Relaxed structures from a DFT study of an O vacancy near the interface of amorphous Al2O3 on amorphous In3GaZn2O8

They can include metastable forms and reference structures, such as a clean host or a free molecule. Learned potentials proposed many of the starting structures, and made any amorphous part.

A periodic cell (Al52Ga10In30O157Zn20), relaxed in r2SCAN:
269
Lattice="11 0 0 0 11 0 0 0 26.1985" pbc="T T T"
O 7.517 9.47 0.234
O 0.316 10.063 0.197
In 8.217 3.509 0.396
In 2.532 3.737 0.632
O 5.524 7.15 0.61
Zn 6.917 0.229 0.822
Zn 3.579 0.341 0.768
O 9.206 5.179 0.987
Ga 5.707 5.258 1.037
O 5.952 3.179 1.149
In 3.449 7.447 1.086
In 9.367 9.101 1.081
O 1.294 7.723 1.153
O 3.83 5.209 1.403
In 0.069 6.018 1.415
Zn 0.02 2.436 1.621
O 9.154 2.241 1.722
O 3.245 9.668 1.714
O 3.267 2.036 1.908
Zn 1.313 9.709 1.949
O 1.014 3.989 2.264
O 5.813 0.113 2.425
O 9.394 7.491 2.413
O 0.837 0.795 2.545
O 8.811 10.527 2.557
O 6.504 5.611 2.74
Zn 8.436 5.716 2.696
In 5.302 2.123 2.804
O 3.916 7.254 3.147
Zn 4.094 5.187 3.406
Ga 10.294 0.11 3.471
Ga 2.313 1.535 3.466
Zn 8.825 2.726 3.547
In 4.269 9.467 3.537
O 0.514 6.508 3.609
O 0.193 9.443 3.61
O 7.124 1.952 3.961
O 9.407 4.504 4.004
Ga 10.14 7.736 4.125
O 4.674 3.531 4.218
Zn 2.262 7.123 4.227
O 6.134 8.906 4.163
In 7.232 10.688 4.158
O 3.522 0.368 4.27
In 0.615 4.433 4.318
In 6.386 6.873 4.549
O 10.017 1.494 4.603
O 2.62 5.306 4.815
O 1.743 2.581 4.873
O 8.501 7.123 5.029
O 2.895 8.716 5.157
Zn 1.127 9.497 5.344
O 8.791 10.145 5.6
In 6.286 2.849 5.66
O 6.807 4.974 5.68
O 10.807 8.11 5.902
O 6.277 0.435 5.993
Zn 4.258 0.452 6.067
In 8.915 4.997 6.051
In 3.158 3.89 6.151
O 0.056 4.824 6.312
O 5.214 7.004 6.317
In 9.156 1.033 6.473
Zn 1.186 1.592 6.514
O 4.471 2.332 6.606
O 8.14 2.941 6.738
O 1.29 10.65 6.833
In 8.813 8.402 6.875
In 3.77 8.232 7.04
Zn 0.335 6.563 7.052
Zn 5.881 5.512 7.329
O 10.65 1.808 7.607
O 2.096 2.896 7.707
O 9.333 6.437 7.657
O 4.272 10.214 7.666
O 1.726 7.769 7.886
In 6.402 10.721 8.017
O 4.2 4.718 8.05
O 7.206 8.735 8.199
Ga 0.913 9.52 8.198
O 8.316 0.552 8.363
In 3.975 2.578 8.688
In 7.769 2.755 8.845
O 10.172 9.201 8.823
O 5.917 1.704 8.896
O 6.853 4.801 8.918
In 0.386 3.057 9.067
Zn 8.643 5.598 9.255
O 9.458 3.848 9.67
Zn 2.197 7.542 9.807
O 1.75 9.689 9.865
In 3.869 10.176 9.878
O 3.178 1.136 9.985
In 4.919 5.189 10.036
In 9.305 0.083 10.108
O 5.963 10.25 10.215
In 6.846 8.334 10.265
O 1.845 3.772 10.378
Ga 10.221 8.088 10.37
O 10.808 1.433 10.459
O 8.629 7.145 10.497
Zn 1.439 0.495 10.705
O 4.648 3.253 10.709
O 0.562 6.918 10.677
Zn 5.967 1.639 10.912
O 7.957 1.653 10.855
O 3.293 6.42 10.909
O 6.068 6.525 11.151
Ga 3.008 2.779 11.548
O 9.837 9.531 11.536
In 9.312 2.892 11.806
In 1.461 5.33 11.837
O 3.73 9.545 12.011
Zn 7.991 6.273 12.183
O 2.113 1.337 12.34
In 4.531 7.5 12.278
O 10.856 4.036 12.415
O 7.975 4.439 12.595
O 6.332 8.66 12.561
O 5.286 1.272 12.683
O 2.961 4.163 12.795
Zn 5.491 10.393 12.782
O 10.026 1.405 13.323
Ga 9.921 8.961 13.307
O 8.704 7.546 13.507
Ga 0.845 1.44 13.625
In 2.452 9.453 13.644
O 0.62 8.368 13.736
O 0.924 5.661 14.029
O 3.448 7.525 13.983
Al 10.961 4.224 14.144
Ga 5.869 2.066 14.205
O 5.682 3.909 14.245
Al 7.542 4.18 14.288
Zn 3.854 4.522 14.357
O 7.678 2.388 14.507
In 7.135 8.513 14.554
O 1.31 10.939 14.576
O 0.945 2.893 14.739
O 6.297 10.426 14.659
O 9.385 9.909 14.821
O 9.446 4.485 15.03
Al 0.737 7.084 14.958
In 9.139 1.068 15.22
O 7.281 5.688 15.34
O 3.057 9.375 15.71
Al 3.645 7.633 15.844
O 5.219 1.564 15.921
O 4.043 5.769 15.902
O 10.2 7.246 15.869
O 5.621 7.678 15.911
Al 8.962 5.963 15.952
O 1.923 6.894 16.215
Al 6.119 0.055 16.276
O 2.996 3.53 16.285
Al 9.75 8.952 16.316
Al 1.817 10.518 16.271
Al 5.768 5.844 16.373
Al 1.224 2.647 16.504
O 8.065 8.456 16.615
O 10.386 2.057 16.689
Al 2.364 5.196 16.687
O 7.804 0.379 16.782
O 2.052 1.141 16.873
O 0.271 9.721 16.933
Al 4.522 2.866 16.951
O 0.63 4.323 17.035
O 5.724 4.174 17.21
Al 9.765 3.579 17.382
O 5.475 9.842 17.383
O 8.87 5.158 17.529
Al 6.519 8.274 17.475
O 8.025 2.876 17.813
O 6.597 6.412 17.949
O 3.848 7.751 17.857
Al 7.247 4.446 18.107
O 2.572 10.257 18.208
Al 7.889 1.221 18.333
Al 4.07 9.406 18.342
O 2.529 5.31 18.443
O 4.186 2.038 18.451
Al 2.522 1.139 18.708
Al 0.813 9.628 18.672
O 1.409 2.583 18.796
Al 2.689 6.971 18.939
Al 1.082 4.384 19.073
O 6.441 0.614 19.16
O 10.174 3.501 19.177
O 1.304 8.007 19.154
O 6.794 8.56 19.235
O 10.125 9.104 19.267
O 9.302 0.888 19.355
O 0.01 5.766 19.439
Al 10.86 1.86 19.526
O 0.766 0.219 19.552
Al 7.178 6.827 19.678
O 7.467 4.754 19.86
Al 9.403 5.051 19.945
Al 10.633 7.45 19.902
Al 5.047 1.564 19.964
O 8.89 6.824 20.024
O 4.497 9.381 20.134
Al 6.344 10.013 20.282
Al 9.443 10.363 20.26
O 3.319 0.901 20.398
O 3.394 6.8 20.545
O 1.8 4.327 20.893
O 5.894 6.414 20.858
O 5.879 2.856 20.959
O 7.934 10.228 21.067
O 0.401 1.916 21.268
Al 6.097 4.659 21.308
Al 4.787 7.787 21.292
O 5.532 0.387 21.382
Al 0.916 0.204 21.462
O 2.039 9.837 21.541
Al 3.756 10.502 21.479
O 9.795 4.65 21.628
Al 2.903 5.513 21.636
O 0.111 7.444 21.618
O 10.374 10.415 21.735
O 6.127 8.805 21.964
Al 1.332 3.11 22.082
O 4.322 4.59 22.196
Al 6.464 1.698 22.296
Al 1.658 8.168 22.386
Al 0.068 5.769 22.523
O 3.582 8.284 22.579
O 8.128 2.288 22.68
Al 7.513 9.585 22.655
O 7.14 4.86 22.819
O 1.846 6.315 22.8
O 2.723 2.421 22.994
Al 8.771 4.084 22.962
O 0.596 4.055 23.328
O 3.938 10.922 23.293
O 0.975 0.426 23.429
Al 10.403 10.003 23.432
Al 4.1 3.412 23.505
O 8.931 8.903 23.472
O 6.987 0.088 23.568
O 5.545 2.396 23.68
O 9.783 5.895 23.773
Al 2.609 0.871 23.878
O 0.695 8.809 23.857
O 4.946 6.425 24.075
Al 6.496 5.753 24.229
Al 4.084 7.895 24.207
Al 8.489 1.492 24.255
Al 5.366 10.792 24.349
Al 9.19 7.38 24.421
O 9.787 0.322 24.565
O 9.29 3.358 24.59
O 7.494 7.107 24.837
O 5.325 9.087 24.812
Al 0.017 3.857 24.959
O 3.961 3.385 25.288
O 2.756 8.033 25.338
Al 0.486 0.609 25.362
O 2.305 0.633 25.556
Al 5.638 2.578 25.588
O 6.539 4.59 25.566
Al 0.963 8.403 25.621
O 7.415 1.776 25.653
O 5.142 0.758 25.823
O 10.206 7.769 25.803
Al 6.491 8.205 25.823
O 0.402 2.335 25.857
O 0.977 4.954 25.958

A periodic cell (Al52Ga10In30O157Zn20, charge +1, net moment 1 μB), relaxed in r2SCAN:
269
Lattice="11 0 0 0 11 0 0 0 26.1985" pbc="T T T"
O 7.504 9.444 0.242
O 0.344 10.121 0.19
In 8.28 3.486 0.312
In 2.511 3.741 0.592
O 5.555 7.097 0.598
Zn 3.542 0.379 0.755
Zn 6.88 0.19 0.851
Ga 5.712 5.208 1.043
O 9.233 5.173 0.969
In 3.477 7.432 1.068
In 9.359 9.134 1.111
O 5.943 3.156 1.162
O 1.327 7.761 1.181
O 3.831 5.192 1.402
In 0.076 6.061 1.401
Zn 0.007 2.501 1.575
O 9.145 2.259 1.732
O 3.245 9.697 1.685
O 3.265 2.058 1.915
Zn 1.312 9.746 1.94
O 1.015 4.017 2.266
O 9.342 7.508 2.435
O 5.793 0.101 2.47
O 0.823 0.837 2.529
O 8.768 10.564 2.561
Zn 8.431 5.705 2.655
In 5.284 2.127 2.822
O 6.502 5.59 2.758
O 3.945 7.264 3.129
Ga 10.273 0.173 3.424
Zn 4.08 5.192 3.392
Ga 2.297 1.56 3.457
Zn 8.79 2.749 3.542
In 4.293 9.52 3.477
O 0.483 6.531 3.601
O 0.142 9.482 3.586
O 7.103 1.946 3.995
O 9.386 4.52 4.01
Zn 2.245 7.144 4.12
Ga 10.111 7.758 4.128
O 4.659 3.548 4.244
O 6.112 8.91 4.2
In 7.222 10.686 4.194
O 3.513 0.4 4.276
In 0.598 4.453 4.303
In 6.386 6.877 4.538
O 9.995 1.514 4.607
O 2.611 5.35 4.814
O 1.73 2.602 4.87
O 2.848 8.758 5.043
O 8.492 7.146 5.068
Zn 1.088 9.553 5.296
O 8.767 10.154 5.64
In 6.274 2.869 5.674
O 6.798 4.993 5.696
O 10.819 8.14 5.905
O 6.228 0.403 6.024
Zn 4.233 0.453 6.085
In 3.152 3.892 6.109
In 8.911 5.025 6.05
O 0.053 4.833 6.306
O 5.233 7.042 6.349
In 9.156 1.05 6.478
Zn 1.192 1.605 6.505
O 4.46 2.336 6.621
O 8.136 2.949 6.749
O 1.396 10.656 6.805
In 3.73 8.267 6.866
In 8.822 8.411 6.896
Zn 0.352 6.582 7.015
Zn 5.874 5.52 7.338
O 10.68 1.715 7.647
O 2.081 2.937 7.687
O 9.364 6.452 7.672
O 4.249 10.131 7.721
O 1.814 7.797 7.855
In 6.392 10.696 8.031
O 4.198 4.753 8.064
Ga 0.966 9.55 8.172
O 7.25 8.739 8.264
O 8.293 0.562 8.361
In 3.959 2.63 8.685
O 10.232 9.213 8.805
O 5.881 1.689 8.921
In 7.743 2.75 8.85
O 6.854 4.803 8.926
In 0.382 3.062 9.056
Zn 8.656 5.589 9.249
O 9.454 3.833 9.648
Zn 2.175 7.548 9.787
O 1.804 9.688 9.848
In 3.869 10.284 9.925
O 3.112 1.199 9.965
In 4.942 5.2 10.049
In 9.311 0.097 10.082
O 5.93 10.214 10.2
In 6.911 8.359 10.335
O 1.839 3.807 10.361
Ga 10.229 8.099 10.352
O 10.798 1.447 10.474
O 8.658 7.13 10.501
Zn 1.414 0.502 10.721
O 4.638 3.271 10.716
O 0.563 6.925 10.658
Zn 5.969 1.707 10.941
O 7.948 1.651 10.851
O 3.329 6.484 10.853
O 6.08 6.549 11.146
Ga 2.982 2.81 11.542
O 9.828 9.54 11.513
In 9.312 2.877 11.807
In 1.446 5.35 11.829
O 3.735 9.556 12.005
Zn 8.044 6.252 12.192
O 2.108 1.358 12.342
In 4.549 7.509 12.283
O 10.857 4.031 12.39
O 7.949 4.42 12.558
O 6.349 8.685 12.553
O 5.279 1.276 12.684
O 2.969 4.215 12.769
Zn 5.494 10.404 12.808
O 10.024 1.402 13.329
Ga 9.921 8.979 13.297
O 8.705 7.563 13.484
Ga 0.842 1.44 13.638
In 2.454 9.449 13.646
O 0.618 8.372 13.715
O 0.908 5.672 13.997
O 3.456 7.524 13.973
Al 10.955 4.226 14.12
Ga 5.858 2.075 14.212
O 5.674 3.915 14.229
Al 7.54 4.184 14.267
Zn 3.849 4.534 14.354
O 7.67 2.39 14.497
In 7.142 8.508 14.564
O 1.314 10.935 14.574
O 0.94 2.905 14.736
O 6.289 10.416 14.664
O 9.381 9.911 14.817
Al 0.726 7.085 14.943
O 9.425 4.504 14.955
In 9.124 1.073 15.227
O 7.274 5.697 15.317
O 3.052 9.367 15.703
Al 3.645 7.628 15.848
O 5.208 1.561 15.917
O 4.043 5.767 15.904
Al 8.961 5.943 15.929
O 10.188 7.241 15.851
O 5.621 7.676 15.91
O 1.917 6.884 16.193
Al 6.108 0.051 16.279
O 2.988 3.529 16.282
Al 9.747 8.947 16.312
Al 1.814 10.51 16.277
Al 5.772 5.839 16.37
Al 1.212 2.647 16.506
O 8.061 8.466 16.615
O 10.374 2.062 16.689
Al 2.357 5.193 16.689
O 7.791 0.38 16.785
O 2.034 1.137 16.873
O 0.266 9.71 16.934
Al 4.515 2.864 16.95
O 0.618 4.316 17.053
O 5.728 4.165 17.203
Al 9.76 3.559 17.435
O 5.47 9.837 17.387
O 8.863 5.13 17.495
Al 6.519 8.272 17.478
O 8.021 2.857 17.847
O 3.842 7.748 17.849
O 6.605 6.404 17.947
Al 7.249 4.435 18.109
O 2.566 10.244 18.2
Al 4.069 9.4 18.35
Al 7.884 1.199 18.35
O 4.177 2.022 18.443
O 2.523 5.308 18.441
Al 2.509 1.124 18.709
Al 0.807 9.612 18.677
O 1.397 2.571 18.802
Al 2.694 6.965 18.94
Al 1.089 4.374 19.087
O 6.439 0.587 19.181
O 10.16 3.488 19.225
O 1.302 7.99 19.157
O 6.801 8.55 19.237
O 10.127 9.088 19.284
O 9.301 0.867 19.368
Al 10.858 1.844 19.545
O 0.006 5.741 19.485
O 0.769 0.205 19.56
Al 7.186 6.817 19.677
Al 5.032 1.534 19.948
O 7.475 4.74 19.865
Al 10.639 7.435 19.924
Al 9.401 5.041 20.014
O 8.892 6.813 20.048
O 4.502 9.364 20.14
Al 6.35 9.987 20.302
Al 9.444 10.343 20.278
O 3.326 0.868 20.392
O 3.414 6.786 20.533
O 5.867 2.84 20.931
O 1.825 4.306 20.879
O 5.903 6.399 20.853
O 7.939 10.204 21.093
O 0.403 1.906 21.282
Al 6.082 4.649 21.294
Al 4.795 7.769 21.287
O 5.526 0.361 21.407
Al 0.914 0.192 21.473
Al 3.752 10.471 21.498
Al 2.924 5.495 21.619
O 0.127 7.426 21.637
O 2.037 9.825 21.554
O 9.747 4.668 21.722
O 10.378 10.398 21.75
O 6.141 8.772 21.96
Al 1.363 3.092 22.076
O 4.337 4.567 22.184
Al 6.407 1.7 22.256
Al 1.675 8.155 22.4
Al 0.127 5.762 22.562
O 3.606 8.289 22.575
O 8.1 2.148 22.68
Al 7.54 9.504 22.663
O 7.132 4.782 22.805
O 1.906 6.319 22.789
Al 8.691 3.879 22.902
O 2.756 2.39 22.962
O 0.671 4.064 23.309
O 3.929 10.894 23.324
O 0.969 0.418 23.445
Al 10.436 9.981 23.448
Al 4.109 3.396 23.502
O 8.969 8.856 23.484
O 7.004 10.981 23.634
O 5.549 2.363 23.677
Al 2.606 0.872 23.884
O 0.723 8.796 23.877
O 10.097 5.949 23.983
O 4.991 6.401 24.053
Al 8.329 1.227 24.23
Al 6.531 5.703 24.225
Al 4.099 7.853 24.197
Al 5.351 10.737 24.378
O 9.256 3.484 24.549
Al 9.27 7.368 24.48
O 9.771 0.283 24.57
O 7.554 7.05 24.829
O 5.34 9.033 24.818
Al 10.95 4.077 24.901
O 3.974 3.379 25.28
O 2.777 8.019 25.338
Al 0.453 0.7 25.354
O 2.278 0.763 25.569
Al 5.643 2.568 25.6
O 6.542 4.538 25.562
Al 0.988 8.438 25.645
O 7.411 1.737 25.658
O 5.139 0.733 25.836
O 0.325 2.446 25.814
Al 6.523 8.149 25.809
O 10.221 7.828 25.885
O 1.021 5.025 25.967

A periodic cell (Al52Ga10In30O157Zn20, charge +2), relaxed in r2SCAN:
269
Lattice="11 0 0 0 11 0 0 0 26.1985" pbc="T T T"
O 0.347 10.122 0.202
In 8.307 3.472 0.312
O 7.51 9.434 0.256
In 2.522 3.741 0.593
O 5.579 7.088 0.622
Zn 3.545 0.382 0.752
Zn 6.871 0.177 0.851
O 9.244 5.161 0.994
Ga 5.729 5.199 1.054
In 3.496 7.423 1.068
In 9.366 9.136 1.117
O 5.959 3.151 1.18
O 1.345 7.763 1.201
O 3.846 5.185 1.415
In 0.08 6.072 1.397
Zn 0.02 2.512 1.572
O 3.254 9.701 1.686
O 9.162 2.249 1.751
O 3.282 2.055 1.93
Zn 1.321 9.748 1.941
O 1.032 4.016 2.28
O 5.806 0.089 2.494
O 0.835 0.839 2.535
O 9.339 7.511 2.45
O 8.769 10.555 2.583
Zn 8.435 5.702 2.664
In 5.296 2.12 2.832
O 6.506 5.583 2.788
O 3.965 7.265 3.135
Ga 10.28 0.185 3.413
Zn 4.096 5.189 3.397
Ga 2.308 1.557 3.461
In 4.311 9.527 3.463
Zn 8.797 2.747 3.552
O 0.482 6.532 3.615
O 0.142 9.487 3.595
O 7.112 1.935 4.021
O 9.39 4.516 4.03
Zn 2.25 7.142 4.082
Ga 10.118 7.768 4.134
O 6.104 8.91 4.248
In 7.234 10.675 4.21
O 3.518 0.396 4.294
O 4.67 3.543 4.264
In 0.606 4.456 4.305
O 10.005 1.508 4.622
In 6.399 6.879 4.551
O 2.628 5.362 4.83
O 1.739 2.599 4.878
O 2.843 8.759 5.017
O 8.504 7.151 5.091
Zn 1.093 9.571 5.289
In 6.285 2.875 5.683
O 6.81 4.998 5.715
O 8.763 10.15 5.673
O 10.836 8.15 5.921
O 6.225 0.381 6.05
Zn 4.246 0.453 6.092
In 3.161 3.876 6.095
In 8.927 5.029 6.061
O 0.07 4.828 6.316
O 5.265 7.055 6.392
In 9.168 1.049 6.488
Zn 1.199 1.605 6.508
O 4.477 2.334 6.638
O 8.144 2.945 6.765
In 3.738 8.272 6.808
O 1.452 10.656 6.803
In 8.844 8.407 6.914
Zn 0.374 6.583 6.996
Zn 5.881 5.503 7.352
O 10.701 1.674 7.674
O 2.09 2.943 7.688
O 9.39 6.45 7.687
O 1.866 7.804 7.847
O 4.262 10.077 7.756
In 6.406 10.672 8.044
O 4.21 4.761 8.087
Ga 1.008 9.557 8.169
O 7.301 8.737 8.315
O 8.3 0.554 8.369
In 3.968 2.642 8.693
O 10.279 9.216 8.806
O 5.884 1.672 8.943
In 7.748 2.74 8.863
O 6.868 4.792 8.941
In 0.396 3.06 9.06
Zn 8.673 5.576 9.255
O 9.467 3.82 9.646
Zn 2.176 7.547 9.778
O 1.841 9.68 9.848
O 3.107 1.202 9.943
In 3.888 10.311 9.949
In 9.348 0.107 10.067
In 4.962 5.196 10.069
O 5.931 10.18 10.194
O 1.85 3.827 10.363
Ga 10.24 8.102 10.35
In 6.954 8.361 10.383
O 10.825 1.447 10.486
O 8.682 7.116 10.509
Zn 1.44 0.514 10.733
O 4.643 3.269 10.724
O 0.574 6.928 10.652
O 3.369 6.524 10.817
O 7.965 1.639 10.853
Zn 5.984 1.716 10.957
O 6.093 6.557 11.144
O 9.806 9.544 11.496
Ga 2.986 2.846 11.56
In 9.317 2.861 11.83
In 1.438 5.363 11.836
O 3.751 9.557 12.003
Zn 8.102 6.239 12.213
O 2.131 1.384 12.345
In 4.571 7.504 12.293
O 10.865 4.023 12.387
O 7.948 4.413 12.544
O 6.366 8.691 12.553
O 5.293 1.272 12.686
O 2.998 4.271 12.759
Zn 5.502 10.403 12.835
O 10.043 1.392 13.332
Ga 9.93 9.001 13.296
O 8.719 7.581 13.471
Ga 0.861 1.446 13.647
O 0.626 8.38 13.693
In 2.47 9.446 13.651
O 0.897 5.687 13.973
O 3.467 7.524 13.967
Al 10.961 4.229 14.12
Ga 5.87 2.075 14.217
O 5.68 3.913 14.218
Al 7.545 4.187 14.263
Zn 3.854 4.527 14.378
O 7.685 2.391 14.478
In 7.159 8.506 14.578
O 1.336 10.937 14.569
O 0.957 2.916 14.733
O 6.297 10.411 14.671
O 9.39 9.916 14.819
O 9.424 4.515 14.931
Al 0.729 7.094 14.932
In 9.132 1.078 15.236
O 7.28 5.709 15.304
O 3.065 9.368 15.698
O 10.191 7.247 15.838
O 5.219 1.562 15.916
O 4.055 5.776 15.911
Al 8.97 5.942 15.926
Al 3.656 7.63 15.857
O 5.632 7.682 15.912
O 1.923 6.884 16.175
Al 6.116 0.052 16.288
O 3.004 3.538 16.273
Al 9.758 8.951 16.319
Al 1.832 10.513 16.282
Al 5.785 5.845 16.375
Al 1.22 2.654 16.511
O 8.071 8.472 16.618
O 10.383 2.071 16.682
Al 2.361 5.199 16.694
O 7.8 0.384 16.787
O 2.047 1.144 16.867
O 0.28 9.712 16.931
Al 4.527 2.868 16.953
O 0.627 4.323 17.047
O 5.745 4.167 17.196
Al 9.769 3.558 17.45
O 5.479 9.838 17.392
O 8.87 5.126 17.485
Al 6.53 8.275 17.488
O 3.846 7.752 17.849
O 8.033 2.856 17.855
O 6.617 6.407 17.949
Al 7.261 4.434 18.113
O 2.577 10.247 18.192
Al 7.894 1.198 18.359
O 4.188 2.026 18.443
O 2.53 5.312 18.443
Al 4.079 9.402 18.359
Al 2.519 1.126 18.709
Al 0.816 9.613 18.677
O 1.404 2.574 18.796
Al 2.705 6.967 18.948
Al 1.101 4.376 19.099
O 6.448 0.585 19.188
O 10.171 3.489 19.235
O 1.313 7.993 19.16
O 6.811 8.55 19.244
O 10.137 9.089 19.282
O 9.314 0.865 19.372
O 0.016 5.74 19.496
O 0.785 0.206 19.561
Al 10.87 1.843 19.552
Al 7.198 6.817 19.684
O 7.488 4.743 19.868
Al 10.651 7.437 19.931
Al 5.042 1.535 19.95
Al 9.412 5.043 20.032
O 8.904 6.815 20.056
O 4.511 9.365 20.147
Al 6.361 9.987 20.313
Al 9.453 10.34 20.283
O 3.339 0.868 20.39
O 3.428 6.785 20.537
O 5.877 2.843 20.934
O 1.842 4.302 20.881
O 5.915 6.398 20.86
O 7.95 10.202 21.103
O 0.418 1.904 21.286
Al 6.09 4.651 21.301
Al 4.806 7.769 21.291
O 5.535 0.363 21.416
Al 0.926 0.189 21.474
Al 3.765 10.476 21.504
Al 2.938 5.494 21.624
O 0.139 7.427 21.645
O 2.052 9.826 21.564
O 9.753 4.671 21.739
O 10.392 10.393 21.753
O 6.15 8.77 21.967
Al 1.38 3.09 22.081
O 4.349 4.568 22.196
Al 6.411 1.707 22.259
Al 1.689 8.153 22.407
Al 0.145 5.762 22.566
O 3.619 8.28 22.584
O 8.106 2.135 22.696
Al 7.554 9.491 22.669
O 7.14 4.772 22.812
O 1.921 6.319 22.793
Al 8.697 3.865 22.908
O 2.77 2.385 22.969
O 0.691 4.065 23.311
O 3.938 10.889 23.334
O 0.974 0.416 23.453
Al 4.12 3.394 23.512
O 8.987 8.848 23.494
Al 10.452 9.979 23.452
O 5.561 2.36 23.688
O 7.013 10.957 23.652
Al 2.612 0.867 23.889
O 0.736 8.793 23.889
O 10.146 5.951 24.011
O 5.006 6.39 24.085
Al 8.321 1.193 24.236
Al 6.547 5.691 24.236
Al 4.109 7.841 24.204
Al 5.358 10.723 24.387
Al 9.292 7.362 24.491
O 9.777 0.275 24.579
O 9.266 3.511 24.558
O 7.575 7.036 24.84
O 5.346 9.021 24.835
Al 10.957 4.111 24.896
O 3.987 3.375 25.293
O 2.787 8.009 25.349
Al 0.454 0.709 25.356
O 2.28 0.77 25.576
Al 5.66 2.567 25.608
O 6.558 4.525 25.577
O 7.425 1.728 25.669
Al 1.002 8.436 25.654
O 5.153 0.725 25.848
O 0.329 2.458 25.817
Al 6.536 8.135 25.814
O 10.237 7.817 25.907
O 1.037 5.032 25.981
